Relaxed surfaces of SrCa2Te2I2 (R-3m)

Miller indices refer to the conventional cell with roughly a = 4.6 Å, c = 44.1 Å. A slab's termination, or an adsorbate's site, needn't be the most stable one. Unless it was free, the lattice is the bulk crystal's, which may come from another functional.

A (0001) slab (2 Ca, 2 I, 1 Sr and 2 Te atoms), relaxed in r2SCAN:
7
Lattice="4.5921 0 0 -2.296 3.9769 0 0 0 26.4611" pbc="T T F"
I 0 0 7.7
Ca 0 2.651 9.42
Te 2.296 1.326 11.233
Sr 0 0 13.231
Te 0 2.651 15.228
Ca 2.296 1.326 17.041
I 0 0 18.761
